Relaxed structures from a DFT study of N on O's site in amorphous In-Ga-Zn oxide (In:Ga:Zn = 5:1:3)

They can include metastable forms and reference structures, such as a clean host or a free molecule. Learned potentials proposed many of the starting structures, and made any amorphous part.

A periodic cell (Ga8In40NO95Zn24, charge +1), relaxed in r2SCAN:
168
Lattice="12.8931 0 0 0 12.8931 0 0 0 12.8931" pbc="T T T"
In 9.559 8.646 0.088
In 5.843 10.19 0.06
O 4.016 3.979 0.222
O 11.567 1.525 0.392
O 1.575 2.632 0.415
In 6.398 6.727 0.356
O 4.822 11.928 0.568
O 8.902 12.653 0.616
Zn 0.282 4.15 0.686
O 4.269 6.917 0.686
O 0.171 9.066 0.87
O 2.013 12.266 0.89
Zn 2.949 5.353 1.034
O 6.1 1.863 1.104
O 8.322 7.188 1.114
O 6.989 4.778 1.218
Zn 8.031 1.408 1.339
O 9.428 2.82 1.348
In 9.191 4.99 1.348
In 3.415 2.234 1.415
O 1.151 5.69 1.51
O 7.344 10.184 1.526
Zn 1 7.568 1.722
O 4.673 9.564 1.775
O 10.007 9.424 2.029
O 10.62 6.33 2.067
In 8.913 11.343 2.231
In 3.726 11.74 2.289
Ga 4.265 7.847 2.377
Zn 11.903 9.434 2.429
In 11.164 1.875 2.463
O 12.262 3.758 2.465
O 2.737 3.672 2.847
O 3.886 0.877 2.889
O 2.518 7.846 2.901
Zn 5.69 1.484 3.141
O 5.372 6.48 3.081
In 9.187 7.573 3.109
O 7.484 0.867 3.201
O 0.183 1.203 3.223
O 10.075 0.017 3.262
In 6.657 4.877 3.295
In 12.121 5.732 3.33
In 6.309 9.82 3.322
O 12.596 7.805 3.395
O 8.663 5.255 3.497
In 0.953 3.136 3.74
O 2.371 11.15 3.811
O 5.302 11.579 3.948
O 5.488 3.313 3.967
O 12.058 10.659 4.018
O 7.374 8.137 4.203
O 4.683 8.693 4.22
O 8.267 10.829 4.202
Zn 3.771 4.317 4.263
Zn 2.852 9.35 4.339
In 0.583 12.348 4.28
Ga 8.796 1.308 4.38
O 10.383 2.363 4.469
Zn 2.093 6.804 4.511
O 0.957 5.289 4.579
Ga 5.454 7.136 4.956
O 10.129 8.193 4.951
In 10.322 11.696 5.013
In 9.437 4.189 5.145
O 11.227 5.225 5.227
O 3.784 6.084 5.279
In 12.256 8.704 5.277
Zn 6.79 12.142 5.251
O 7.893 2.784 5.441
In 3.711 12.085 5.374
O 6.504 5.505 5.48
O 1.529 8.444 5.475
O 2.001 0.318 5.628
O 8.543 0.13 5.822
In 8.33 9.269 5.766
O 11.963 12.76 5.834
O 0.689 2.972 5.858
O 3.709 3.53 6.144
In 5.934 3.495 6.097
O 5.248 0.276 6.214
In 11.922 1.885 6.381
Zn 10.176 6.776 6.377
Zn 2.377 2.054 6.451
O 3.687 10.24 6.464
In 0.151 5.223 6.576
O 5.753 7.891 6.69
O 6.808 10.617 6.668
O 9.668 10.674 6.729
O 12.577 10.016 6.9
O 9.051 5.24 6.984
Ga 3.554 5.253 6.96
O 12.023 7.148 6.986
Zn 8.265 1.668 7.112
In 1.774 9.519 7.213
Ga 5.295 9.62 7.19
O 10.18 2.255 7.418
In 7.149 6.36 7.353
O 8.64 7.942 7.367
Zn 12.71 11.958 7.554
O 6.298 2.293 7.73
O 1.968 5.74 7.673
Zn 8.303 11.725 7.773
Ga 4.943 0.976 7.886
O 5.182 5.189 7.884
Zn 10.953 10.052 8.013
O 3.173 1.443 8.142
O 12.212 4.235 8.216
O 12.734 1.035 8.255
O 1.604 11.356 8.322
In 10.093 4.079 8.541
O 8.49 0.576 8.767
Zn 11.508 7.294 8.848
O 2.167 8.466 8.922
O 5.137 9.766 9.062
O 11.325 11.708 9.088
In 1.699 0.435 9.202
In 10.659 0.849 9.207
O 8.106 3.812 9.331
O 5.638 0.295 9.428
O 7.099 6.935 9.403
In 8.51 8.665 9.388
O 10.577 8.884 9.462
O 8.008 10.718 9.463
Zn 6.06 11.346 9.723
In 7.015 2.004 9.786
O 10.141 5.927 9.768
In 1.917 6.501 9.774
In 5.042 5.125 9.95
In 0.112 3.553 10.058
Zn 5.502 8.157 10.107
In 2.283 10.153 10.074
O 10.911 2.783 10.166
O 2.128 4.409 10.223
O 12.695 6.679 10.203
O 4.035 6.872 10.398
O 5.126 3.164 10.576
In 8.226 5.459 10.578
O 1.185 1.823 10.742
Zn 11.576 10.689 10.745
O 2.221 12.101 10.816
O 0.326 9.654 11.017
O 9.972 0.459 11.174
In 8.609 11.782 11.287
In 3.037 2.935 11.363
Ga 11.158 5.763 11.395
O 7.925 8.597 11.514
O 6.421 5.365 11.588
O 6.586 11.825 11.621
Ga 0.004 7.949 11.707
O 7.692 2.23 11.784
O 12.302 4.409 11.887
O 1.646 7.163 11.929
N 6.464 8.445 11.851
O 3.145 9.812 11.996
O 10.083 10.481 12.028
In 9.923 2.524 12.056
O 9.565 4.819 12.145
Zn 3.378 7.896 12.148
O 11.164 7.442 12.231
Zn 3.396 12.373 12.23
O 12.514 11.99 12.31
O 3.95 1.337 12.357
Zn 5.853 0.491 12.62
In 6.097 3.484 12.629
In 0.633 0.894 12.689
In 1.156 10.609 12.831
Zn 10.776 12.578 12.871

A periodic cell (Ga8In40NO95Zn24, charge +1), relaxed in HSE06:
168
Lattice="12.8931 0 0 0 12.8931 0 0 0 12.8931" pbc="T T T"
In 9.567 8.642 0.073
In 5.884 10.185 0.087
O 4.018 3.956 0.224
In 6.423 6.737 0.295
O 11.573 1.533 0.392
O 1.554 2.621 0.401
O 4.797 11.88 0.551
O 8.91 12.635 0.625
Zn 0.286 4.158 0.701
O 4.307 6.952 0.661
Zn 2.979 5.419 0.893
O 0.169 9.051 0.911
O 1.986 12.254 0.901
O 6.142 1.857 1.053
O 8.327 7.196 1.09
O 6.969 4.809 1.204
Zn 8.056 1.402 1.33
O 9.437 2.835 1.311
In 9.17 4.993 1.344
In 3.359 2.247 1.42
O 1.213 5.68 1.468
O 7.346 10.201 1.556
Zn 0.987 7.538 1.761
O 4.703 9.542 1.782
O 10.008 9.418 2.014
O 10.595 6.314 2.096
In 8.923 11.336 2.24
In 3.735 11.756 2.29
Ga 4.273 7.839 2.38
In 11.163 1.889 2.456
O 12.259 3.778 2.481
Zn 11.897 9.417 2.462
O 3.924 0.88 2.829
O 2.705 3.588 2.92
O 2.528 7.84 2.906
Zn 5.707 1.532 3.09
O 5.321 6.462 3.123
In 9.182 7.593 3.09
O 7.49 0.886 3.187
O 0.156 1.209 3.249
O 10.085 0.005 3.252
In 6.643 4.911 3.285
In 6.305 9.813 3.334
In 12.063 5.721 3.387
O 12.594 7.776 3.425
O 8.64 5.235 3.492
In 0.915 3.136 3.769
O 2.385 11.16 3.801
O 5.297 11.566 3.949
O 5.506 3.337 3.958
O 12.075 10.661 4.035
O 7.408 8.161 4.169
O 4.683 8.689 4.232
O 8.287 10.838 4.201
Zn 3.77 4.3 4.271
Zn 2.844 9.348 4.309
In 0.596 12.357 4.277
Ga 8.795 1.309 4.365
O 10.339 2.384 4.409
Zn 2.064 6.804 4.517
O 0.916 5.294 4.603
O 10.147 8.187 4.937
Ga 5.382 7.113 4.987
In 10.338 11.717 5.006
In 9.414 4.183 5.142
O 11.206 5.195 5.258
O 3.743 6.069 5.302
In 12.264 8.703 5.297
Zn 6.801 12.134 5.251
In 3.727 12.06 5.384
O 7.889 2.782 5.455
O 6.477 5.507 5.502
O 1.535 8.464 5.481
O 2.035 0.313 5.596
In 8.358 9.276 5.739
O 8.557 0.136 5.807
O 11.984 12.763 5.835
O 0.7 2.961 5.877
In 5.949 3.494 6.088
O 5.252 0.245 6.233
O 3.74 3.525 6.162
In 11.97 1.865 6.43
Zn 2.411 2.041 6.436
Zn 10.167 6.773 6.367
O 3.704 10.244 6.491
In 0.15 5.226 6.601
O 6.833 10.602 6.647
O 5.739 7.88 6.688
O 9.691 10.679 6.703
O 12.592 9.991 6.919
Ga 3.555 5.238 6.981
O 9.041 5.241 6.981
O 12.015 7.132 6.987
Zn 8.292 1.678 7.098
In 1.799 9.522 7.219
Ga 5.324 9.618 7.185
In 7.148 6.378 7.35
O 8.624 7.961 7.344
O 10.219 2.266 7.401
Zn 12.702 11.937 7.564
O 6.285 2.306 7.728
O 1.97 5.729 7.695
Zn 8.334 11.726 7.762
Ga 4.958 0.973 7.89
O 5.163 5.218 7.926
Zn 10.949 10.048 8.009
O 3.182 1.417 8.137
O 12.234 4.23 8.239
O 12.733 1.009 8.275
O 1.595 11.357 8.322
In 10.116 4.074 8.526
O 8.515 0.598 8.74
Zn 11.502 7.279 8.857
O 2.149 8.493 8.945
O 5.23 9.749 9.047
O 11.31 11.709 9.088
In 1.701 0.446 9.193
In 10.655 0.849 9.221
O 8.138 3.791 9.294
O 5.677 0.303 9.424
O 7.154 6.948 9.399
In 8.501 8.685 9.37
O 10.556 8.867 9.441
O 8.046 10.741 9.463
Zn 6.09 11.348 9.727
In 7.038 2.005 9.765
O 10.152 5.896 9.768
In 1.925 6.515 9.777
In 4.984 5.105 9.972
In 0.123 3.582 10.086
Zn 5.528 8.141 10.099
In 2.163 10.178 10.098
O 10.921 2.774 10.169
O 12.707 6.679 10.202
O 2.154 4.426 10.259
O 4.041 6.883 10.405
In 8.223 5.421 10.539
O 5.109 3.158 10.591
O 1.187 1.844 10.727
Zn 11.549 10.701 10.752
O 2.18 12.13 10.804
O 0.274 9.648 11.053
O 9.95 0.457 11.172
In 8.608 11.771 11.313
In 3.038 2.911 11.37
Ga 11.134 5.755 11.404
O 7.919 8.648 11.51
O 6.422 5.357 11.553
O 6.593 11.816 11.637
O 7.715 2.291 11.737
Ga 0.003 7.925 11.701
N 6.493 8.468 11.848
O 12.292 4.42 11.893
O 1.659 7.173 11.914
In 9.916 2.537 12.041
O 3.048 9.848 12.001
O 10.071 10.473 12.031
O 9.543 4.838 12.141
Zn 3.374 7.949 12.138
O 11.166 7.433 12.232
Zn 3.349 12.335 12.241
O 12.507 11.995 12.318
O 3.908 1.312 12.377
Zn 5.796 0.47 12.625
In 6.107 3.485 12.617
In 0.628 0.891 12.662
In 1.107 10.599 12.88
Zn 10.774 12.607 12.873

A periodic cell (Ga8In40NO95Zn24, net moment 1 μB), relaxed in r2SCAN:
168
Lattice="12.8931 0 0 0 12.8931 0 0 0 12.8931" pbc="T T T"
O 3.855 4.072 0.057
In 9.782 8.446 0.064
In 5.681 10.265 0.156
In 6.413 6.829 0.343
O 11.461 1.396 0.398
Zn 2.699 5.596 0.538
O 1.43 2.58 0.561
O 8.812 12.575 0.602
Zn 0.218 4.117 0.68
O 4.228 6.929 0.697
O 4.751 12.036 0.651
O 1.974 12.269 0.774
O 5.996 1.977 1.089
O 0.113 9.182 1.085
O 6.968 4.829 1.227
O 8.286 7.243 1.167
Zn 7.946 1.39 1.269
O 9.357 2.799 1.331
In 3.356 2.363 1.355
In 9.167 4.984 1.362
O 0.991 5.744 1.432
O 7.2 10.192 1.586
Zn 0.87 7.601 1.812
O 4.501 9.645 1.867
O 10.573 6.382 2.043
O 9.955 9.409 2.019
In 8.836 11.298 2.249
In 3.633 11.833 2.339
O 12.169 3.744 2.447
Ga 4.173 7.869 2.352
In 11.081 1.832 2.455
Zn 11.812 9.536 2.563
O 3.789 0.977 2.861
O 2.655 3.673 2.857
O 2.444 7.849 2.928
O 7.377 0.894 3.128
Zn 5.599 1.572 3.109
O 5.407 6.647 3.062
In 9.116 7.603 3.14
O 0.106 1.155 3.227
O 9.999 12.879 3.246
In 6.612 4.983 3.279
In 12.072 5.736 3.295
In 6.198 9.854 3.389
O 8.635 5.317 3.496
O 12.495 7.831 3.458
In 0.883 3.093 3.68
O 2.278 11.218 3.847
O 5.462 3.402 3.935
O 5.213 11.638 3.993
O 11.956 10.731 4.146
Zn 3.717 4.334 4.212
O 8.153 10.846 4.234
Ga 8.671 1.383 4.299
O 10.23 2.413 4.335
O 7.309 8.189 4.297
O 4.583 8.766 4.306
Zn 2.737 9.387 4.278
In 0.488 12.391 4.414
O 0.906 5.309 4.535
Zn 2.061 6.815 4.555
Ga 5.435 7.224 4.962
O 10.064 8.22 5
In 9.398 4.205 5.12
In 10.235 11.853 5.105
O 11.185 5.242 5.207
O 3.781 6.095 5.234
In 12.211 8.72 5.328
Zn 6.745 12.175 5.263
O 7.828 2.837 5.408
O 6.505 5.603 5.437
In 3.67 12.104 5.428
O 1.497 8.474 5.497
O 8.473 0.201 5.737
O 1.938 0.28 5.78
O 0.716 2.97 5.804
In 8.296 9.322 5.825
O 11.903 12.89 5.994
O 3.703 3.518 6.086
In 5.927 3.583 6.075
O 5.221 0.347 6.202
Zn 2.387 2.076 6.439
Zn 10.163 6.773 6.386
In 0.119 5.205 6.52
O 3.614 10.333 6.591
In 12.014 2.027 6.68
O 5.704 7.95 6.736
O 6.741 10.668 6.747
O 9.566 10.767 6.788
Ga 3.553 5.231 6.894
O 12.569 10.071 6.902
O 9.021 5.249 6.983
O 12.025 7.127 6.975
Zn 8.217 1.64 7.072
In 7.153 6.425 7.309
In 1.721 9.529 7.259
Ga 5.226 9.67 7.255
O 10.099 2.232 7.44
O 8.661 7.979 7.451
O 1.957 5.72 7.569
O 6.362 2.383 7.714
O 5.204 5.127 7.75
Zn 12.691 12.031 7.652
Ga 4.993 1.091 7.859
O 12.168 4.01 8.049
Zn 10.912 10.124 7.966
Zn 8.081 11.638 7.977
O 3.219 1.531 8.14
O 12.843 1.153 8.459
O 1.455 11.32 8.521
In 10.014 4.063 8.564
O 8.423 0.545 8.748
Zn 11.623 7.274 8.858
O 2.18 8.418 8.917
O 4.968 9.819 9.12
O 11.314 11.725 9.108
In 1.916 0.352 9.228
In 10.526 0.774 9.241
O 5.706 0.421 9.386
O 6.921 6.857 9.352
O 10.789 8.921 9.427
O 8.066 3.972 9.475
In 8.699 8.618 9.493
O 8.035 10.568 9.613
O 10.326 5.85 9.738
In 2.05 6.342 9.656
In 7.048 2.075 9.805
In 5.401 5.192 9.822
In 0.099 3.227 9.933
O 2.015 4.216 10.028
Zn 5.512 8.174 10.014
Zn 5.388 11.539 9.955
O 12.886 6.599 10.116
In 2.45 10.081 10.081
O 10.849 2.698 10.157
O 4.071 6.743 10.251
O 3.296 12.002 10.367
O 5.201 3.238 10.527
In 8.369 5.693 10.719
Zn 11.577 10.53 10.702
O 1.326 1.602 10.827
O 0.409 9.556 11.05
O 9.834 0.397 11.188
In 3.129 2.945 11.189
O 8.609 7.722 11.35
Ga 11.296 5.628 11.381
In 8.474 11.699 11.361
O 6.496 5.419 11.641
Ga 0.228 7.782 11.585
O 6.426 11.847 11.64
O 7.651 2.218 11.835
O 12.414 4.239 11.772
O 1.881 7.021 11.938
Zn 3.607 7.929 12.026
N 5.789 8.477 11.952
O 10.061 10.403 12.033
In 9.867 2.481 12.073
O 3.04 9.814 12.09
O 9.691 4.775 12.186
O 12.539 11.951 12.174
Zn 3.334 12.411 12.217
O 3.904 1.387 12.326
O 11.468 7.278 12.268
Zn 5.77 0.565 12.636
In 6.052 3.58 12.618
In 0.565 0.873 12.765
Zn 10.736 12.449 12.78
In 1.091 10.536 12.874

A periodic cell (Ga8In40NO95Zn24, net moment 1 μB), relaxed in HSE06:
168
Lattice="12.8931 0 0 0 12.8931 0 0 0 12.8931" pbc="T T T"
In 9.762 8.444 0.043
In 1.054 10.545 0.005
O 3.861 4.057 0.072
In 5.703 10.264 0.182
In 6.43 6.825 0.306
O 11.459 1.409 0.398
Zn 2.72 5.61 0.516
O 1.404 2.578 0.55
O 4.724 12.005 0.636
O 8.819 12.556 0.613
Zn 0.215 4.133 0.695
O 4.258 6.951 0.681
O 1.946 12.278 0.765
O 6.047 1.966 1.048
O 8.288 7.247 1.147
O 0.127 9.184 1.118
O 6.957 4.844 1.224
Zn 7.973 1.38 1.275
In 3.305 2.372 1.35
O 9.365 2.811 1.301
In 9.152 4.982 1.359
O 1.025 5.74 1.428
O 7.201 10.203 1.606
Zn 0.869 7.587 1.836
O 4.524 9.629 1.871
O 9.952 9.399 2.007
O 10.555 6.356 2.072
Ga 4.183 7.863 2.349
In 8.841 11.288 2.261
In 3.644 11.85 2.341
In 11.08 1.841 2.447
O 12.17 3.755 2.468
Zn 11.804 9.523 2.579
O 3.818 0.989 2.802
O 2.633 3.627 2.901
O 2.46 7.841 2.933
O 7.377 0.906 3.127
Zn 5.613 1.617 3.065
O 5.376 6.634 3.095
In 9.113 7.61 3.125
O 0.086 1.165 3.247
O 10.006 12.864 3.242
In 6.605 5.008 3.276
In 12.043 5.73 3.334
In 6.199 9.849 3.399
O 8.616 5.31 3.494
O 12.492 7.813 3.479
In 0.855 3.096 3.707
O 2.287 11.224 3.825
O 5.481 3.423 3.937
O 5.199 11.631 3.985
Zn 3.722 4.317 4.22
O 11.971 10.737 4.155
O 8.136 10.85 4.227
Ga 8.659 1.388 4.297
O 10.182 2.437 4.274
O 7.336 8.196 4.273
O 4.593 8.77 4.314
Zn 2.74 9.389 4.255
In 0.501 12.397 4.404
O 0.882 5.315 4.561
Zn 2.047 6.818 4.563
Ga 5.394 7.212 4.98
O 10.076 8.215 4.99
In 9.381 4.207 5.112
In 10.261 11.879 5.102
O 11.175 5.211 5.225
O 3.759 6.085 5.25
In 12.222 8.723 5.337
Zn 6.754 12.163 5.263
O 7.829 2.84 5.43
In 3.683 12.08 5.433
O 6.494 5.606 5.452
O 1.504 8.493 5.499
O 8.49 0.205 5.727
O 1.969 0.278 5.734
O 0.721 2.963 5.82
In 8.317 9.324 5.802
O 11.926 0.005 5.989
O 3.723 3.51 6.093
In 5.937 3.596 6.084
O 5.227 0.301 6.228
Zn 2.407 2.061 6.429
Zn 10.165 6.766 6.369
In 0.119 5.199 6.541
O 3.627 10.33 6.6
In 12.058 2.012 6.731
O 5.701 7.944 6.732
O 6.765 10.65 6.732
O 9.586 10.767 6.752
Ga 3.55 5.215 6.904
O 12.588 10.057 6.909
O 9.022 5.251 6.979
O 12.025 7.113 6.967
Zn 8.238 1.645 7.066
In 7.157 6.438 7.303
In 1.743 9.531 7.261
Ga 5.249 9.67 7.251
O 10.137 2.23 7.443
O 8.647 7.993 7.446
O 1.96 5.702 7.591
O 6.353 2.381 7.709
Zn 12.691 12.026 7.661
O 5.191 5.124 7.764
Ga 5.002 1.08 7.863
Zn 10.919 10.13 7.951
Zn 8.104 11.63 7.966
O 3.224 1.504 8.132
O 12.193 4 8.075
O 12.866 1.116 8.466
O 1.459 11.325 8.521
In 10.035 4.055 8.555
O 8.429 0.556 8.732
Zn 11.623 7.269 8.855
O 2.178 8.441 8.931
O 5.03 9.825 9.105
O 11.297 11.732 9.103
In 1.923 0.357 9.231
In 10.512 0.772 9.254
O 6.913 6.833 9.339
O 5.709 0.436 9.402
O 10.785 8.919 9.403
O 8.104 3.958 9.456
In 8.709 8.627 9.482
O 8.081 10.577 9.608
O 10.336 5.83 9.735
In 2.05 6.351 9.663
In 7.05 2.089 9.788
In 5.385 5.208 9.825
In 0.106 3.254 9.975
Zn 5.504 8.176 10.009
Zn 5.364 11.549 9.966
O 2.017 4.227 10.069
O 0.001 6.616 10.106
In 2.365 10.098 10.105
O 10.868 2.681 10.165
O 4.066 6.754 10.261
O 3.274 11.992 10.368
O 5.197 3.261 10.531
In 8.367 5.682 10.686
Zn 11.542 10.526 10.697
O 1.327 1.61 10.822
O 0.373 9.559 11.073
O 9.809 0.395 11.189
In 3.142 2.947 11.196
O 8.624 7.704 11.312
Ga 11.266 5.633 11.394
In 8.468 11.693 11.364
O 6.507 5.411 11.628
Ga 0.215 7.776 11.579
O 6.43 11.829 11.652
O 7.668 2.257 11.792
O 12.397 4.263 11.783
O 1.86 7.014 11.931
Zn 3.56 7.952 12.038
N 5.84 8.497 11.952
O 10.031 10.384 12.022
In 9.854 2.494 12.058
O 2.981 9.823 12.089
O 9.67 4.789 12.184
O 12.52 11.957 12.187
Zn 3.307 12.407 12.22
O 3.885 1.387 12.332
O 11.456 7.282 12.268
Zn 5.739 0.548 12.639
In 6.068 3.577 12.609
In 0.55 0.877 12.751
Zn 10.722 12.473 12.783

A periodic cell (Ga8In40NO95Zn24, charge -1), relaxed in r2SCAN:
168
Lattice="12.8931 0 0 0 12.8931 0 0 0 12.8931" pbc="T T T"
O 3.929 3.962 0.107
In 9.777 8.43 0.062
In 5.711 10.207 0.128
In 0.948 10.615 0.054
In 6.35 6.875 0.239
O 11.465 1.473 0.393
O 1.458 2.631 0.571
Zn 0.228 4.171 0.633
O 8.819 12.591 0.601
O 4.752 11.973 0.667
O 4.144 6.787 0.849
O 1.926 12.338 0.849
O 5.975 1.923 1.065
Zn 2.861 5.323 1.068
O 8.238 7.24 1.146
O 0.062 9.17 1.106
Zn 7.944 1.407 1.234
O 6.948 4.845 1.219
In 3.384 2.253 1.337
O 9.348 2.832 1.34
In 9.139 5.026 1.33
O 1.013 5.77 1.422
O 7.208 10.207 1.581
Zn 0.914 7.627 1.8
O 4.52 9.597 1.887
O 10.564 6.42 2.016
O 9.94 9.412 2.015
In 8.839 11.312 2.243
In 3.628 11.805 2.341
O 12.196 3.783 2.424
Ga 4.176 7.837 2.406
In 11.095 1.883 2.451
Zn 11.784 9.515 2.594
O 2.726 3.786 2.758
O 3.795 0.965 2.906
O 2.438 7.863 2.981
O 7.399 0.909 3.11
Zn 5.618 1.567 3.117
In 9.096 7.619 3.119
O 10.022 0.008 3.233
O 0.141 1.208 3.215
O 5.36 6.603 3.169
In 6.626 4.993 3.273
In 12.069 5.768 3.271
In 6.195 9.844 3.376
O 8.651 5.328 3.478
O 12.517 7.838 3.476
In 0.933 3.159 3.636
O 5.478 3.399 3.933
O 2.28 11.215 3.854
O 5.223 11.635 3.98
O 11.967 10.75 4.142
Zn 3.748 4.356 4.22
O 8.173 10.864 4.224
Ga 8.692 1.394 4.284
O 10.253 2.428 4.336
O 7.326 8.205 4.272
Zn 2.755 9.395 4.318
O 4.595 8.772 4.351
In 0.5 12.422 4.394
O 0.923 5.312 4.509
Zn 2.062 6.833 4.61
Ga 5.416 7.205 5.007
O 10.08 8.232 4.98
In 9.409 4.221 5.102
In 10.248 11.864 5.093
O 11.201 5.256 5.182
Zn 6.763 12.172 5.249
O 3.768 6.095 5.293
In 12.227 8.73 5.344
O 7.847 2.844 5.394
O 6.545 5.602 5.43
In 3.687 12.107 5.42
O 1.506 8.491 5.54
O 8.487 0.213 5.719
O 1.95 0.274 5.774
O 0.736 2.971 5.764
In 8.31 9.329 5.806
O 11.917 0.012 5.979
O 3.693 3.508 6.063
In 5.943 3.578 6.073
O 5.24 0.358 6.175
Zn 2.392 2.067 6.429
Zn 10.174 6.786 6.368
In 0.134 5.205 6.506
O 3.631 10.348 6.597
In 12.032 2.041 6.667
O 5.728 7.938 6.745
O 6.753 10.668 6.724
O 9.571 10.781 6.77
Ga 3.557 5.203 6.94
O 12.566 10.083 6.911
O 9.052 5.244 6.97
O 12.035 7.125 6.965
Zn 8.225 1.639 7.061
In 7.184 6.417 7.299
In 1.737 9.57 7.29
Ga 5.246 9.66 7.259
O 10.109 2.22 7.43
O 8.678 7.983 7.419
O 1.949 5.689 7.59
O 6.383 2.359 7.709
O 5.262 5.038 7.683
Zn 12.684 12.047 7.653
Ga 5.014 1.072 7.848
O 12.173 3.995 8.016
Zn 10.897 10.119 7.957
Zn 8.078 11.632 7.972
O 3.238 1.516 8.124
O 12.864 1.167 8.447
In 10.014 4.051 8.548
O 1.423 11.337 8.541
O 8.43 0.542 8.739
Zn 11.611 7.276 8.844
O 2.14 8.453 8.949
O 5.033 9.783 9.101
O 11.291 11.735 9.092
In 1.947 0.347 9.241
In 10.524 0.782 9.236
O 6.988 6.838 9.336
O 5.732 0.372 9.356
O 10.745 8.908 9.403
O 8.053 3.951 9.459
In 8.64 8.592 9.488
O 8.073 10.573 9.601
O 10.33 5.832 9.709
In 2.074 6.351 9.702
In 7.066 2.026 9.817
In 5.477 5.082 9.758
In 0.113 3.214 9.91
O 4.125 6.589 9.949
Zn 5.362 11.498 9.948
Zn 5.42 8.104 10.048
O 10.856 2.703 10.139
O 2.014 4.194 10.052
O 12.862 6.587 10.114
In 2.334 10.072 10.174
O 3.314 11.963 10.335
O 5.216 3.16 10.54
In 8.382 5.684 10.706
Zn 11.477 10.528 10.676
O 1.317 1.592 10.831
O 0.298 9.634 11.054
O 9.819 0.415 11.181
In 3.133 2.93 11.221
Ga 11.329 5.654 11.339
O 8.647 7.693 11.344
In 8.467 11.7 11.357
Ga 0.211 7.844 11.534
O 6.504 5.387 11.612
O 6.421 11.845 11.631
O 12.402 4.23 11.75
O 7.693 2.243 11.844
O 1.921 7.249 11.773
N 5.517 8.448 11.958
O 10.031 10.397 12.04
In 9.889 2.529 12.068
O 9.713 4.79 12.173
O 2.855 10.024 12.214
O 12.486 12.033 12.208
Zn 3.291 12.245 12.239
O 3.834 1.282 12.305
O 11.484 7.288 12.259
Zn 3.587 8.049 12.252
Zn 5.702 0.518 12.62
In 6.079 3.566 12.626
In 0.575 0.924 12.784
Zn 10.709 12.52 12.795
